Relaxed structures: F-43m SiC(110) on Pnma CaSc2O4(100)

5 cells of SiC(110) on 2 of CaSc2O4(100), with [1-10] along [010]; the film is strained by +2.1% and +2.1% in the plane and −0.5% along its normal. The learned potential PET-MAD placed the film on the substrate, for up to three pairs of terminations. DFT then relaxed up to 6 Å on each side of the interface, with the rest of the substrate held and the rest of the film rigid, and the same atoms of each slab alone.

The interface (60 C, 16 Ca, 64 O, 32 Sc and 60 Si atoms), relaxed in r2SCAN+rVV10:
232
Lattice="3.1395 0 0 0 22.2066 0 0 0 50.4" pbc="T T F"
Ca 2.359 9.276 6.91
Ca 2.359 20.379 6.91
O 0.787 7.644 7.048
O 0.787 18.747 7.048
O 0.787 10.876 7.612
O 0.787 21.979 7.612
O 2.355 4.758 8.218
Sc 2.355 6.735 8.207
O 2.355 15.861 8.218
Sc 2.355 17.838 8.207
Sc 2.354 1.167 8.315
Sc 2.354 12.27 8.315
O 0.785 2.292 8.782
O 0.785 13.395 8.782
O 2.356 8.765 9.172
O 2.356 19.868 9.172
Sc 0.786 4.314 9.412
Sc 0.786 15.417 9.412
O 0.788 6.429 9.665
O 0.788 17.532 9.665
Sc 0.787 9.883 9.76
Sc 0.787 20.986 9.76
O 2.355 0.263 10.087
O 2.355 11.366 10.087
O 2.354 3.622 10.886
O 2.354 14.725 10.886
Ca 0.784 1.822 11.253
Ca 2.356 7.175 11.289
Ca 0.784 12.925 11.253
Ca 2.356 18.279 11.289
O 0.785 9.201 11.676
O 0.785 20.305 11.676
O 0.785 5.813 12.45
O 0.785 16.916 12.45
O 2.355 0.845 12.867
Sc 2.355 4.363 12.868
O 2.355 11.948 12.867
Sc 2.355 15.466 12.868
Sc 2.355 9.858 12.954
Sc 2.355 20.961 12.954
O 0.785 3.153 13.426
O 0.785 14.257 13.426
O 2.355 7.95 13.818
O 2.355 19.053 13.818
Sc 0.785 1.245 14.289
Sc 0.785 12.349 14.289
Sc 0.785 6.74 14.376
O 0.785 10.259 14.376
Sc 0.785 17.843 14.376
O 0.785 21.362 14.376
O 2.355 5.29 14.794
O 2.355 16.394 14.794
O 2.355 1.916 15.584
O 2.355 13.019 15.584
Ca 0.785 3.852 15.924
Ca 0.785 14.955 15.924
Ca 2.355 9.404 16.03
Ca 2.355 20.507 16.03
O 0.785 7.467 16.371
O 0.785 18.571 16.371
O 0.785 10.842 17.161
O 0.785 21.945 17.161
Sc 2.355 1.189 17.578
O 2.355 4.707 17.578
Sc 2.355 12.292 17.578
O 2.355 15.81 17.578
Sc 2.355 6.797 17.665
Sc 2.355 17.9 17.665
O 0.785 2.398 18.137
O 0.785 13.502 18.137
O 2.355 8.705 18.528
O 2.355 19.808 18.528
Sc 0.785 4.306 19
Sc 0.785 15.41 19
O 0.785 6.396 19.087
Sc 0.785 9.915 19.087
O 0.785 17.499 19.087
Sc 0.785 21.018 19.087
O 2.355 0.261 19.504
O 2.355 11.364 19.504
O 2.354 3.594 20.256
O 2.354 14.76 20.279
Ca 2.354 7.261 20.627
Ca 0.785 1.645 20.695
Ca 0.785 12.761 20.686
Ca 2.354 18.471 20.774
O 0.785 9.12 20.972
O 0.785 20.302 21.146
O 0.785 5.777 21.755
O 0.785 16.917 21.971
Sc 2.354 4.325 22.183
Sc 2.354 15.467 22.189
Sc 2.354 9.743 22.317
O 2.354 11.864 22.359
O 2.354 0.913 22.467
O 0.785 14.181 22.692
Sc 2.354 20.963 22.656
O 0.784 3.181 22.793
O 2.354 7.817 22.954
O 2.354 18.923 23.303
Sc 0.784 6.774 23.523
O 0.785 10.044 23.573
Sc 0.784 1.275 23.846
Sc 0.784 11.909 23.761
O 0.785 21.466 23.84
Sc 0.785 17.828 23.874
O 2.354 5.396 24.043
O 2.354 16.261 24.322
Ca 0.785 14.592 24.825
O 2.354 2.53 25.021
Ca 0.784 4.191 25.088
O 2.354 12.588 25.198
Si 2.354 2.086 26.663
C 0.784 6.105 26.749
C 0.784 10.617 26.723
Si 2.354 11.564 26.666
C 0.784 19.247 26.69
C 0.784 1.22 26.771
Si 2.354 6.982 27.014
C 0.784 15.079 27.039
Si 2.353 20.137 26.953
Si 2.353 15.903 27.175
C 2.354 3.669 28.053
Si 0.784 9.449 28.135
Si 0.784 4.787 28.166
C 2.354 8.326 28.229
C 2.353 12.719 28.248
Si 0.784 0.269 28.284
Si 0.784 13.753 28.34
Si 0.784 18.241 28.314
C 2.353 21.4 28.312
C 2.353 17.211 28.393
Si 2.353 2.591 29.718
C 0.784 5.947 29.741
C 0.783 1.481 29.779
Si 2.353 7.09 29.775
C 0.784 10.447 29.784
Si 2.353 11.544 29.771
C 0.784 14.877 29.888
Si 2.353 15.958 29.912
C 0.784 19.3 29.872
Si 2.353 20.367 29.883
Si 0.784 0.426 31.343
C 2.353 3.736 31.282
Si 0.784 4.849 31.304
C 2.353 8.197 31.317
Si 0.784 9.321 31.303
C 2.353 12.639 31.342
Si 0.784 13.727 31.371
C 2.353 17.1 31.383
Si 0.784 18.181 31.373
C 2.353 21.532 31.358
C 0.784 1.534 32.873
Si 2.353 2.635 32.873
C 0.784 5.976 32.873
Si 2.353 7.076 32.873
C 0.784 10.417 32.873
Si 2.353 11.518 32.873
C 0.784 14.858 32.873
Si 2.353 15.959 32.873
C 0.784 19.299 32.873
Si 2.353 20.4 32.873
Si 0.783 0.414 34.404
C 2.354 3.755 34.404
Si 0.783 4.856 34.404
C 2.354 8.196 34.404
Si 0.783 9.297 34.404
C 2.354 12.637 34.404
Si 0.783 13.738 34.404
C 2.354 17.079 34.404
Si 0.783 18.18 34.404
C 2.354 21.52 34.404
C 0.784 1.534 35.934
Si 2.353 2.635 35.934
C 0.784 5.976 35.934
Si 2.353 7.076 35.934
C 0.784 10.417 35.934
Si 2.353 11.518 35.934
C 0.784 14.858 35.934
Si 2.353 15.959 35.934
C 0.784 19.299 35.934
Si 2.353 20.4 35.934
Si 0.783 0.414 37.465
C 2.354 3.755 37.465
Si 0.783 4.856 37.465
C 2.354 8.196 37.465
Si 0.783 9.297 37.465
C 2.354 12.637 37.465
Si 0.783 13.738 37.465
C 2.354 17.079 37.465
Si 0.783 18.18 37.465
C 2.354 21.52 37.465
C 0.783 1.539 38.992
Si 2.353 2.638 38.993
C 0.783 5.981 38.992
Si 2.353 7.079 38.993
C 0.783 10.422 38.992
Si 2.353 11.521 38.993
C 0.783 14.863 38.992
Si 2.353 15.962 38.993
C 0.783 19.305 38.992
Si 2.353 20.403 38.993
Si 0.783 0.411 40.5
C 2.353 3.751 40.523
Si 0.783 4.853 40.5
C 2.353 8.192 40.523
Si 0.783 9.294 40.5
C 2.353 12.633 40.523
Si 0.783 13.735 40.5
C 2.353 17.075 40.523
Si 0.783 18.177 40.5
C 2.353 21.516 40.523
C 0.783 1.568 42.073
Si 2.353 2.637 42.098
C 0.783 6.009 42.073
Si 2.353 7.078 42.098
C 0.783 10.451 42.073
Si 2.353 11.519 42.098
C 0.783 14.892 42.073
Si 2.353 15.961 42.098
C 0.783 19.333 42.073
Si 2.353 20.402 42.098
Si 0.782 0.19 43.31
Si 0.782 4.631 43.31
Si 0.782 9.072 43.31
Si 0.782 13.514 43.31
Si 0.782 17.955 43.31
C 2.353 3.824 43.525
C 2.353 8.265 43.525
C 2.353 12.706 43.525
C 2.353 17.147 43.525
C 2.353 21.589 43.525

The strained slab of F-43m SiC(110) alone (60 C and 60 Si atoms), relaxed in r2SCAN+rVV10:
120
Lattice="3.1395 0 0 0 22.2066 0 0 0 30.24" pbc="T T F"
C 0.782 1.566 6.748
C 0.782 6.007 6.747
C 0.782 10.448 6.747
C 0.782 14.889 6.748
C 0.782 19.331 6.748
Si 2.352 2.397 6.952
Si 2.352 6.838 6.951
Si 2.352 11.279 6.952
Si 2.352 15.72 6.952
Si 2.352 20.162 6.952
Si 0.782 0.387 8.176
C 2.352 3.758 8.208
Si 0.782 4.828 8.175
C 2.353 8.199 8.208
Si 0.783 9.269 8.175
C 2.352 12.64 8.208
Si 0.782 13.71 8.176
C 2.352 17.081 8.208
Si 0.783 18.152 8.176
C 2.352 21.523 8.208
C 0.783 1.491 9.762
Si 2.353 2.594 9.773
C 0.783 5.933 9.761
Si 2.353 7.035 9.773
C 0.784 10.373 9.762
Si 2.353 11.476 9.773
C 0.783 14.815 9.761
Si 2.353 15.918 9.773
C 0.783 19.256 9.762
Si 2.353 20.359 9.773
Si 0.784 0.386 11.289
C 2.353 3.725 11.292
Si 0.783 4.827 11.289
C 2.353 8.166 11.291
Si 0.784 9.268 11.289
C 2.353 12.607 11.291
Si 0.784 13.71 11.289
C 2.353 17.049 11.292
Si 0.783 18.151 11.289
C 2.353 21.49 11.291
C 0.784 1.5 12.824
Si 2.353 2.601 12.824
C 0.784 5.942 12.824
Si 2.353 7.043 12.824
C 0.784 10.383 12.824
Si 2.353 11.484 12.824
C 0.784 14.824 12.824
Si 2.353 15.925 12.824
C 0.784 19.266 12.824
Si 2.353 20.367 12.824
Si 0.783 0.381 14.354
C 2.353 3.721 14.355
Si 0.783 4.822 14.354
C 2.353 8.162 14.355
Si 0.783 9.263 14.354
C 2.353 12.604 14.355
Si 0.783 13.705 14.354
C 2.353 17.045 14.355
Si 0.783 18.146 14.354
C 2.353 21.486 14.355
C 0.784 1.5 15.885
Si 2.353 2.601 15.885
C 0.784 5.942 15.885
Si 2.353 7.043 15.885
C 0.784 10.383 15.885
Si 2.353 11.484 15.885
C 0.784 14.824 15.885
Si 2.353 15.925 15.885
C 0.784 19.266 15.885
Si 2.353 20.367 15.885
Si 0.783 0.381 17.416
C 2.353 3.721 17.416
Si 0.783 4.822 17.416
C 2.353 8.162 17.416
Si 0.783 9.263 17.416
C 2.353 12.604 17.416
Si 0.783 13.705 17.416
C 2.353 17.045 17.416
Si 0.783 18.146 17.416
C 2.353 21.486 17.416
C 0.783 1.506 18.943
Si 2.353 2.604 18.944
C 0.783 5.947 18.943
Si 2.353 7.046 18.944
C 0.783 10.388 18.943
Si 2.353 11.487 18.944
C 0.783 14.829 18.943
Si 2.353 15.928 18.944
C 0.783 19.271 18.943
Si 2.353 20.37 18.944
Si 0.783 0.378 20.451
C 2.353 3.717 20.474
Si 0.783 4.819 20.451
C 2.353 8.158 20.474
Si 0.783 9.26 20.451
C 2.353 12.6 20.474
Si 0.783 13.702 20.451
C 2.353 17.041 20.474
Si 0.783 18.143 20.451
C 2.353 21.482 20.474
C 0.783 1.534 22.024
Si 2.353 2.603 22.049
C 0.783 5.976 22.024
Si 2.353 7.044 22.049
C 0.783 10.417 22.024
Si 2.353 11.486 22.049
C 0.783 14.858 22.024
Si 2.353 15.927 22.049
C 0.783 19.3 22.024
Si 2.353 20.368 22.049
Si 0.782 0.156 23.261
Si 0.782 4.597 23.261
Si 0.782 9.039 23.261
Si 0.782 13.48 23.261
Si 0.782 17.921 23.261
C 2.353 3.79 23.476
C 2.353 8.231 23.476
C 2.353 12.672 23.476
C 2.353 17.114 23.476
C 2.353 21.555 23.476
